Relaxed structures: Ga3W on amorphous HfSiO4

The learned potential PET-MAD made the oxide and the electrode by melting and quenching. DFT then relaxed the atoms toward forces of 0.1 eV/Å.

A periodic stack of oxide and electrode (Ga50Hf19O76Si19W17), relaxed in r2SCAN:
181
Lattice="10.5 0 0 0 10.5 0 0 0 27.0851" pbc="T T T"
Si 3.118 4.066 0.057
O 6.712 5.272 0.065
Si 5.853 6.663 0.057
O 2.74 8.311 0.096
Si 6.329 3.695 0.165
O 2.655 5.634 0.215
Si 2.321 9.875 0.169
O 6.795 7.884 0.493
O 10.008 5.868 0.693
O 6.144 0.204 0.791
Si 9.791 10.173 0.825
O 3.41 0.253 0.974
Si 3.1 6.994 1.016
O 0.949 10.16 1.094
O 4.689 6.713 1.207
O 6.984 3.12 1.526
O 2.668 3.378 1.467
O 9.069 8.967 1.581
O 9.487 1.01 1.688
Si 4.807 0.329 1.786
Hf 7.148 9.069 2.001
O 10.366 3.169 2.227
O 2.346 7.264 2.401
Hf 10.281 5.128 2.497
O 5.038 9.403 2.591
Hf 8.387 2.482 2.733
O 4.716 1.509 2.84
Hf 0.741 1.167 2.918
Si 2.686 3.709 3.034
O 7.464 0.398 3.187
O 1.683 4.92 3.395
O 8.683 4.415 3.604
O 2.236 2.303 3.743
O 6.916 7.939 3.681
O 4.083 4 3.8
O 10.463 6.69 3.846
O 1.037 10.176 4.031
O 4.345 6.725 4.178
O 9.813 1.667 4.298
Hf 2.226 6.873 4.37
Hf 4.898 8.674 4.499
O 7.218 2.474 4.577
Si 7.029 0.825 4.691
Hf 4.162 1.899 4.806
O 3.02 8.696 4.948
O 5.543 0.283 5.06
O 6.815 5.699 5.214
Si 7.177 7.311 5.186
Hf 4.736 5.097 5.43
Si 10.044 6.888 5.415
Hf 8.277 4.178 5.649
O 8.665 7.706 5.627
O 8.096 0.332 5.796
Si 9.48 1.197 5.846
O 2.975 0.847 5.921
O 0.862 7.697 5.886
O 4.936 3.235 6.033
O 9.766 5.405 6.011
O 6.031 8.051 6.04
Hf 1.682 9.902 5.967
O 2.924 5.685 6.066
O 0.085 0.375 6.614
O 9.229 2.638 6.588
Ga 2.646 5.657 8.05
Ga 7.354 5.047 8.312
Ga 9.68 2.685 8.631
Ga 2.238 8.838 8.56
Ga 6.702 2.497 8.806
Ga 1.815 2.909 8.788
Ga 7.395 8.715 8.77
Ga 8.036 0.523 9.255
Ga 4.274 2.948 9.297
Ga 5.013 5.718 9.342
Ga 9.822 8.258 9.416
Ga 4.865 8.347 9.6
Ga 5.355 0.394 9.842
Ga 0.132 0.795 10.132
Ga 9.256 4.681 10.125
Ga 2.766 0.579 10.273
Ga 1.255 4.899 10.389
W 7.729 6.744 10.358
W 2.731 6.982 10.356
W 6.402 4.097 10.911
W 1.232 8.976 11.081
Ga 8.829 2.584 11.499
W 3.773 4.542 11.528
W 10.187 6.812 11.598
Ga 6.47 8.974 11.591
Ga 9.088 9.452 11.841
W 6.873 1.034 11.976
W 4.479 1.984 11.985
Ga 1.793 2.69 11.953
W 5.531 6.462 12.077
Ga 3.562 8.391 12.478
W 8.165 4.953 12.676
Ga 1.818 5.817 12.829
W 10.465 1.008 13.005
W 2.532 0.314 13.065
Ga 7.991 7.448 13.174
W 5.755 3.874 13.535
Ga 0.649 8.568 13.614
Ga 5.013 10.468 13.584
Ga 10.28 3.529 13.709
W 7.488 9.937 14.011
Ga 7.968 2.238 14.057
W 4.102 5.768 14.063
W 10.099 6.13 14.245
Ga 3.487 2.774 14.299
Ga 5.659 7.93 14.411
W 1.2 1.591 15.177
Ga 9.525 0.162 15.41
Ga 1.578 4.313 15.385
Ga 8.101 4.699 15.469
Ga 1.873 6.959 15.542
Ga 8.729 8.076 15.647
Ga 3.459 0.243 15.709
Ga 5.878 5.593 16.182
Ga 6.051 0.157 16.268
Ga 5.487 2.872 16.284
Ga 3.928 8.127 16.563
Ga 8.107 2.239 16.735
Ga 6.585 8.226 17.017
Ga 3.5 5.415 17.149
Ga 1.514 9.848 17.085
Ga 3.034 2.716 17.17
Ga 10.267 5.353 17.156
Ga 10.467 7.799 17.44
Ga 0.254 2.855 17.482
Ga 9.804 0.462 18.055
Ga 2.078 1.181 18.893
O 8.879 4.143 20.067
O 8.715 6.828 20.521
O 9.573 1.005 20.697
O 1.637 2.075 20.693
Hf 10.167 2.866 20.856
O 6.506 5.209 20.903
Si 8.104 5.317 20.852
O 7.171 0.415 21.631
O 3.371 3.897 21.619
O 5.605 2.546 21.931
Si 8.667 0.85 22.03
Si 2.322 2.782 22.004
Si 9.325 6.957 22.05
Hf 5.204 4.482 22.22
O 0.408 7.168 22.225
O 8.814 5.39 22.4
Si 5.982 1.111 22.496
O 8.758 2.488 22.48
O 0.885 3.554 22.495
O 4.757 0.096 22.669
O 8.524 8.031 22.938
O 9.306 10.492 23.198
O 2.639 1.844 23.298
O 4.088 5.833 23.376
O 1.488 9.614 23.425
O 6.068 7.548 23.485
O 6.462 4.402 23.79
Hf 1.506 7.556 23.819
O 6.771 1.451 23.955
Hf 3.288 10.48 23.98
O 3.505 8.229 24.123
Hf 7.888 3.288 24.245
Si 4.693 7.077 24.185
Si 7.474 7.976 24.176
Hf 0.841 3.59 24.583
O 1.008 5.75 24.714
Hf 0.022 10.367 24.713
O 10.485 1.86 24.816
O 7.197 9.369 24.95
O 9.451 4.318 25.135
O 8.082 6.895 25.222
O 0.16 8.121 25.184
O 4.636 0.294 25.441
O 5.053 6.815 25.748
Hf 6.475 0.484 25.765
O 1.963 10.44 25.794
O 2.297 3.454 25.918
Hf 9.835 6.27 25.85
O 6.999 2.703 26.101
O 9.35 10.35 26.398
O 4.706 3.693 27.062

A periodic stack of oxide and electrode (Ga50Hf19O76Si19W17), relaxed in r2SCAN:
181
Lattice="10.5 0 0 0 10.5 0 0 0 26.9686" pbc="T T T"
Si 1.792 7.908 0.022
O 3.919 0.501 0.114
Hf 5.667 3.763 0.056
O 5.596 7.192 0.337
O 8.968 8.942 0.252
O 9.192 1.384 0.485
O 6.208 9.709 0.497
Si 5.385 0.575 0.797
O 4.07 5.082 0.934
O 1.731 9.292 0.876
Hf 2.263 0.909 1.249
O 9.055 6.717 1.427
O 2.092 6.893 1.419
Si 5.749 8.394 1.407
O 0.288 4.495 1.647
O 2.77 2.725 1.698
O 6.521 4.467 1.775
Hf 2.196 4.647 1.895
Si 9.399 1.485 2.107
O 4.352 8.779 2.105
O 5.365 0.982 2.327
O 6.937 8.176 2.436
O 0.511 1.237 2.506
O 8.636 0.155 2.634
Hf 9.091 4.871 2.609
Hf 8.784 8.711 2.601
O 8.87 2.875 2.704
Hf 2.398 8.343 2.797
O 2.704 10.431 3.079
Si 5.99 4.906 3.275
O 5.141 6.311 3.271
O 0.414 8.567 3.342
O 2.325 4.789 3.812
Hf 4.799 0.046 4.014
O 5.155 3.708 3.951
O 7.387 5.192 4.098
O 10.025 5.725 4.087
Hf 1.52 1.08 4.434
O 3.141 7.52 4.399
Si 4.753 7.259 4.588
O 8.78 8.741 4.596
O 5.322 8.781 4.676
Si 10.362 8.803 4.921
O 1.083 2.844 5.024
O 6.054 1.113 5.094
O 3.467 1.219 5.053
Si 1.978 4.187 5.292
O 0.516 10.204 5.383
Ga 7.977 1.212 5.653
Hf 4.907 2.783 5.677
Si 10.293 6.046 5.669
O 5.353 6.418 5.819
O 0.292 7.591 5.865
O 3.294 3.832 6.134
O 1.055 5.178 6.173
Hf 7.028 5.463 6.29
O 6.503 3.63 6.488
O 8.954 5.776 6.495
Ga 7.95 10.093 8.045
Ga 2.31 10.274 8.206
Ga 6.176 1.335 8.536
Ga 6.471 8.136 8.553
Ga 3.729 1.737 8.809
Ga 10.361 10.182 8.773
Ga 3.812 8.403 9.04
Ga 6.531 5.71 9.131
Ga 1.49 5.127 9.174
Ga 0.174 7.199 9.692
Ga 0.076 3.333 10.271
Ga 7.897 3.991 10.403
Ga 4.965 10.355 10.354
Ga 3.249 6.52 10.531
Ga 7.803 9.323 10.589
Ga 1.734 9.312 10.662
Ga 7.448 1.42 10.84
Ga 3.032 3.13 10.773
Ga 8.381 6.606 10.814
Ga 5.152 4.663 10.996
Ga 10.359 0.806 11.09
W 5.709 7.469 11.3
Ga 1.337 5.37 11.879
W 10.047 8.538 11.951
W 3.756 8.964 12.368
Ga 3.555 1.143 12.493
Ga 9.005 3.34 12.744
W 6.067 10.253 12.747
W 1.158 2.595 12.821
W 6.944 5.418 12.85
W 7.712 8.217 12.949
W 8.643 0.54 13.146
W 3.993 6.208 13.051
W 1.368 10.263 13.145
W 4.268 3.543 13.239
W 9.618 6.099 13.287
Ga 6.64 2.488 13.423
Ga 1.652 7.559 13.47
W 2.146 4.877 14.302
W 5.449 7.931 14.412
W 9.99 8.751 14.594
Ga 4.124 10.309 14.753
W 2.401 2.12 14.921
Ga 0.014 3.643 15.046
Ga 10.414 1.003 15.075
Ga 8.144 4.398 15.075
Ga 5.67 5.291 15.146
W 8.115 7.031 15.178
Ga 7.428 9.655 15.183
Ga 7.951 1.615 15.617
Ga 5.012 2.203 15.554
Ga 0.306 6.38 15.667
Ga 3.436 6.623 15.732
Ga 1.758 9.936 15.841
Ga 3.245 3.95 16.742
Ga 4.111 8.769 16.937
Ga 6.557 8.095 17.227
Ga 0.999 2.542 17.298
Ga 9.933 9.382 17.25
Ga 9.024 3.39 17.516
Ga 7.62 5.638 17.559
Ga 5.553 4.234 17.688
Ga 1.678 5.729 17.696
Ga 6.665 1.991 17.826
Ga 1.732 8.325 17.862
Ga 7.61 10.218 17.925
O 2.074 2.941 20.398
O 4.697 3.923 20.446
O 4.158 1.285 20.587
O 3.087 9.226 20.652
Si 3.623 2.785 20.769
O 7.386 3.405 21.343
O 1.865 6.787 21.472
Si 3.031 7.903 21.519
O 4.531 7.263 21.62
O 9.91 2.44 21.81
Hf 3.639 0.077 22.053
Hf 5.749 3.955 22.124
Hf 1.23 2.638 22.158
O 7.987 0.26 22.407
O 3.57 2.84 22.525
O 1.656 0.658 22.592
Hf 8.203 2.197 22.656
O 6.536 5.903 22.792
Si 1.198 6.135 22.813
O 5.488 10.101 22.765
O 1.433 4.547 22.893
Si 5.085 6.633 23.002
O 10.18 6.605 22.988
O 2.807 8.654 23.017
O 4.273 5.218 23.109
Si 7.018 9.768 23.216
O 7.519 8.247 23.258
O 6.122 2.416 23.421
Hf 8.37 6.478 23.721
O 8.491 4.358 23.868
O 2.165 6.49 24.12
O 3.584 0.451 24.236
O 4.662 7.575 24.261
O 1.464 2.537 24.353
Hf 3.181 4.142 24.402
Si 3.026 7.859 24.505
Hf 1.537 0.334 24.613
Hf 5.291 1.203 24.783
O 8.477 1.992 24.792
O 6.94 10.316 24.818
O 10.154 10.318 24.92
Si 8.59 3.546 25.278
O 4.358 2.873 25.419
O 2.095 8.932 25.368
O 4.896 5.253 25.64
O 8.517 6.773 25.644
Si 1.005 3.047 25.885
Hf 8.632 0.152 26.05
O 10.048 3.692 25.955
O 2.067 4.225 26.149
O 7.41 4.032 26.238
O 3.182 7.189 26.246
O 1.281 1.534 26.491
O 0.397 7.277 26.475
O 6.142 1.689 26.8
Si 4.41 6.242 26.823
Si 9.337 7.358 26.912

A periodic stack of oxide and electrode (Ga50Hf19O76Si19W17), relaxed in r2SCAN:
181
Lattice="10.5 0 0 0 10.5 0 0 0 27.6103" pbc="T T T"
O 3.402 0.15 0.006
O 8.871 4.197 0.011
Si 8.477 9.517 0.267
O 1.535 3.758 0.449
O 8.194 0.62 0.536
O 5.068 8.311 0.49
Hf 7.125 4.857 0.636
O 0.824 0.971 0.929
O 3.889 2.433 1.096
Hf 10.249 5.012 1.091
O 2.181 8.541 1.134
O 6.704 2.838 1.504
Si 7.185 1.258 1.618
O 8.321 8.612 1.59
Hf 4.328 9.636 1.737
O 5.84 0.389 1.751
Hf 1.783 2.327 1.903
O 5.402 5.187 1.939
O 8.418 5.72 1.956
O 0.258 6.839 2.322
O 0.012 3.411 2.438
Si 1.584 7.807 2.481
O 2.896 0.35 2.742
Hf 4.922 3.309 2.724
O 8.098 1.2 3.026
O 2.858 6.996 3.088
Hf 8.704 7.406 3.102
O 2.915 3.52 3.337
O 5.01 8.7 3.344
O 0.973 9.124 3.32
Hf 4.845 6.568 3.474
O 6.834 7.059 3.827
Si 1.813 10.432 3.897
O 1.126 1.492 3.963
O 5.131 1.911 4.04
Hf 9.466 2.819 4.085
O 8.367 9.189 4.187
O 7.769 3.738 4.341
Si 8.218 0.271 4.415
O 5.269 4.654 4.436
O 9.326 6.516 5.026
Hf 2.137 3.087 5.138
Hf 6.266 8.724 5.142
O 6.821 0.247 5.218
O 9.312 1.15 5.173
O 0.18 3.922 5.216
O 2.368 9.937 5.303
Si 6.56 4.169 5.36
O 4.614 7.29 5.435
Hf 5.128 1.341 5.914
O 1.607 7.283 6.004
O 3.24 1.931 6.149
O 6.173 2.966 6.344
O 7.091 5.389 6.255
Hf 0.517 5.769 6.288
Si 8.213 6.535 6.273
Hf 3.24 8.441 6.307
O 4.853 9.764 6.254
O 7.469 7.925 6.514
O 2.176 4.54 6.56
O 9.31 6.078 7.42
Ga 3.065 4.42 8.277
Ga 4.08 6.572 8.831
Ga 2.066 0.231 9.026
Ga 4.008 9.027 9.077
Ga 4.684 2.752 9.192
Ga 6.77 1.343 9.265
Ga 9.446 6.239 9.381
Ga 1.333 6.651 9.559
Ga 5.729 5.027 10.153
Ga 0.261 9.546 10.277
Ga 1.523 4.26 10.472
Ga 5.834 9.911 10.53
Ga 8.593 2.207 10.639
Ga 7.604 7.204 10.629
Ga 0.701 1.813 10.7
Ga 8.423 9.849 10.9
Ga 3.384 1.376 10.955
Ga 2.41 8.354 11.141
W 4.975 7.431 11.2
Ga 8.553 4.676 11.25
W 5.42 2.862 11.872
Ga 3.746 5.276 12.055
Ga 0.578 6.252 12.232
W 1.666 0.056 12.735
W 6.986 0.88 12.684
W 2.359 3.232 12.749
W 6.326 5.627 12.746
W 6.771 8.542 12.719
Ga 4.075 9.185 12.87
Ga 9.846 1.345 13.053
Ga 9.617 8.567 13.09
W 7.859 3.154 13.463
Ga 10.426 4.006 13.514
W 8.74 6.128 13.506
W 4.142 1.353 13.552
Ga 1.85 7.895 13.876
W 4.503 6.843 14.194
W 4.784 3.917 14.304
W 2.327 5.283 14.386
W 5.717 10.101 14.745
Ga 1.706 1.906 14.81
W 0.379 10.116 14.948
Ga 8.267 10.086 14.907
Ga 7.071 7.567 15.132
Ga 3.092 9.769 15.202
W 6.517 2.127 15.326
Ga 7.095 4.934 15.324
Ga 9.316 1.811 15.704
Ga 10.228 5.468 15.815
Ga 9.698 7.886 15.883
Ga 3.982 1.815 16.198
Ga 2.098 7.058 16.532
Ga 1.831 3.933 16.569
Ga 4.261 5.478 16.571
Ga 4.936 8.143 16.748
W 1.319 1.522 17.344
Ga 1.444 9.341 17.262
Ga 5.771 0.205 17.499
Ga 9.967 3.457 17.725
Ga 7.674 4.997 17.846
Ga 7.499 7.601 17.799
Ga 7.517 2.311 17.913
Ga 5.338 3.729 18.032
Ga 3.416 0.053 18.249
Ga 9.792 0.754 18.53
Ga 3.171 2.651 18.738
Ga 7.712 10.036 18.813
O 0.041 5.447 20.552
O 7.157 10.195 20.853
O 2.553 4.133 21.012
O 8.053 4.735 21.005
O 8.373 7.377 20.961
Si 9.113 5.941 21.221
O 4.986 1.326 21.541
Si 1.311 5.046 21.532
O 7.454 2.273 21.712
O 5.581 4.169 21.712
Si 6.542 0.932 21.751
Hf 4.031 3.073 22.001
Si 7.147 3.85 21.999
O 1.845 6.476 22.092
Hf 7.466 8.644 22.22
O 0.722 4.175 22.8
O 9.45 6.005 22.786
O 5.788 7.873 22.867
O 1.76 8.991 22.928
O 6.822 0.159 23.221
O 2.107 2.035 23.296
Si 1.88 7.443 23.377
O 7.501 4.186 23.557
O 3.236 4.211 23.699
O 8.765 8.361 23.668
Hf 2.224 0.109 23.927
O 5.154 2.529 23.939
Si 1.724 3.538 23.875
Si 9.481 6.951 24.071
O 3.375 7.236 24.052
Si 4.989 7.32 24.166
O 4.08 10.333 24.339
O 5.64 5.793 24.416
O 0.592 7.124 24.386
Hf 5.632 0.83 24.758
Si 7.168 5.129 24.832
O 8.414 6.151 25.075
Hf 4.503 4.024 25.335
O 1.205 3.795 25.372
O 5.413 8.127 25.489
O 1.403 10.41 25.585
O 6.518 4.197 26.036
O 3.551 2.432 26.108
O 3.255 5.104 26.408
O 5.65 1.241 26.718
Si 1.72 4.665 26.694
O 7.326 9.075 26.806
Si 6.134 7.974 26.959
O 0.7 5.836 27.118
O 6.719 6.506 27.232
Si 4.155 1.55 27.324
O 9.952 9.292 27.294
Hf 1.291 9.933 27.502
